Relaxed structures: F-43m ZnS(110) on Fm-3m RbCl(110)

3 cells of ZnS(110) on 2 of RbCl(110), with [1-1-2] along [001]; the film is strained by −0.4% and −0.4% in the plane and +0.4% along its normal. The learned potential PET-MAD placed the film on the substrate, for up to three pairs of terminations. DFT then relaxed up to 6 Å on each side of the interface, with the rest of the substrate held and the rest of the film rigid, and the same atoms of each slab alone.

The interface (16 Cl, 16 Rb, 30 S and 30 Zn atoms), relaxed in r2SCAN+rVV10:
92
Lattice="0 6.5535 0 -9.268 0 0 0 0 50.4" pbc="T T F"
Rb -6.957 3.276 7.263
Rb -2.323 3.276 7.263
Cl -6.942 6.552 7.256
Cl -2.308 6.552 7.256
Cl -4.637 3.28 9.447
Cl -0.003 3.28 9.447
Rb -9.263 0.005 9.478
Rb -4.629 0.005 9.478
Cl -6.951 0 11.824
Cl -2.317 0 11.824
Rb -6.951 3.277 11.824
Rb -2.317 3.277 11.824
Rb -4.634 0 14.141
Rb 0 0 14.141
Cl -4.634 3.277 14.141
Cl 0 3.277 14.141
Cl -6.951 0 16.458
Cl -2.317 0 16.458
Rb -6.951 3.277 16.458
Rb -2.317 3.277 16.458
Rb -4.634 0 18.775
Rb 0 0 18.775
Cl -4.634 3.277 18.775
Cl 0 3.277 18.775
Cl -2.236 6.551 20.932
Rb -2.374 3.351 21.016
Cl -6.939 6.545 21.08
Rb -7.068 3.268 21.373
Rb -4.45 0.79 22.98
Rb -9.232 6.021 23.317
Cl -0.528 2.53 23.362
Cl -4.342 4.047 23.672
S -7.348 2.633 25.729
Zn -0.345 2.809 25.93
Zn -3.618 4.747 25.907
S -1.332 4.843 25.861
S -4.357 0.37 25.956
Zn -6.51 0.689 26.45
S -1.235 1.531 27.696
Zn -6.692 3.625 27.724
Zn -3.543 1.463 27.799
S -4.381 3.625 27.775
S -7.53 5.8 27.834
Zn -0.61 5.853 27.773
Zn -6.69 0.375 29.717
S -4.365 0.377 29.694
S -7.46 2.566 29.669
Zn -0.518 2.56 29.669
Zn -3.617 4.734 29.674
S -1.298 4.753 29.697
Zn -3.609 1.463 31.589
S -1.286 1.472 31.589
Zn -6.698 3.648 31.589
S -4.375 3.656 31.589
S -7.464 5.841 31.589
Zn -0.52 5.832 31.589
Zn -6.698 0.371 33.495
S -4.375 0.38 33.496
S -7.464 2.564 33.496
Zn -0.52 2.555 33.495
Zn -3.609 4.74 33.495
S -1.286 4.749 33.496
Zn -3.609 1.463 35.402
S -1.286 1.472 35.402
Zn -6.698 3.648 35.402
S -4.375 3.656 35.402
S -7.464 5.841 35.402
Zn -0.52 5.832 35.402
Zn -6.698 0.371 37.308
S -4.375 0.38 37.308
S -7.464 2.564 37.308
Zn -0.52 2.555 37.308
Zn -3.609 4.74 37.308
S -1.286 4.749 37.308
Zn -3.6 1.474 39.184
S -1.274 1.487 39.235
Zn -6.69 3.659 39.184
S -4.363 3.671 39.235
Zn -0.511 5.843 39.184
S -7.453 5.856 39.235
S -4.376 0.381 41.095
S -7.465 2.566 41.095
S -1.287 4.75 41.095
Zn -6.701 0.37 41.2
Zn -0.522 2.555 41.2
Zn -3.612 4.739 41.2
Zn -3.389 1.78 42.581
Zn -6.478 3.965 42.581
Zn -0.299 6.149 42.581
S -1.231 1.553 43.15
S -4.321 3.737 43.15
S -7.41 5.922 43.15

The strained slab of F-43m ZnS(110) alone (30 S and 30 Zn atoms), relaxed in r2SCAN+rVV10:
60
Lattice="0 6.5535 0 -9.268 0 0 0 0 30.72" pbc="T T F"
S -4.313 0.459 6.659
S -7.402 2.643 6.658
S -1.224 4.827 6.658
Zn -6.468 0.688 7.226
Zn -0.29 2.871 7.226
Zn -3.381 5.057 7.227
Zn -3.602 1.461 8.61
Zn -6.691 3.646 8.609
Zn -0.513 5.83 8.608
S -1.277 1.471 8.715
S -4.366 3.656 8.715
S -7.456 5.841 8.715
Zn -6.679 0.381 10.624
S -4.354 0.393 10.576
S -7.443 2.578 10.575
Zn -0.501 2.566 10.624
Zn -3.591 4.75 10.624
S -1.266 4.763 10.575
Zn -3.601 1.46 12.502
S -1.278 1.469 12.502
Zn -6.69 3.645 12.502
S -4.367 3.653 12.502
S -7.456 5.838 12.502
Zn -0.512 5.829 12.502
Zn -6.69 0.368 14.408
S -4.367 0.377 14.408
S -7.456 2.561 14.408
Zn -0.512 2.552 14.408
Zn -3.601 4.737 14.408
S -1.278 4.746 14.408
Zn -3.601 1.46 16.314
S -1.278 1.469 16.314
Zn -6.69 3.645 16.314
S -4.367 3.653 16.314
S -7.456 5.838 16.314
Zn -0.512 5.829 16.314
Zn -6.69 0.368 18.22
S -4.367 0.377 18.221
S -7.456 2.561 18.221
Zn -0.512 2.552 18.22
Zn -3.601 4.737 18.22
S -1.278 4.746 18.221
Zn -3.592 1.471 20.096
S -1.266 1.484 20.148
Zn -6.682 3.656 20.096
S -4.356 3.668 20.148
Zn -0.503 5.84 20.096
S -7.445 5.853 20.148
S -4.368 0.378 22.008
S -7.457 2.562 22.008
S -1.279 4.747 22.008
Zn -6.693 0.367 22.113
Zn -0.514 2.552 22.113
Zn -3.604 4.736 22.113
Zn -3.381 1.777 23.494
Zn -6.47 3.962 23.494
Zn -0.292 6.146 23.494
S -1.224 1.55 24.062
S -4.313 3.734 24.062
S -7.402 5.919 24.062
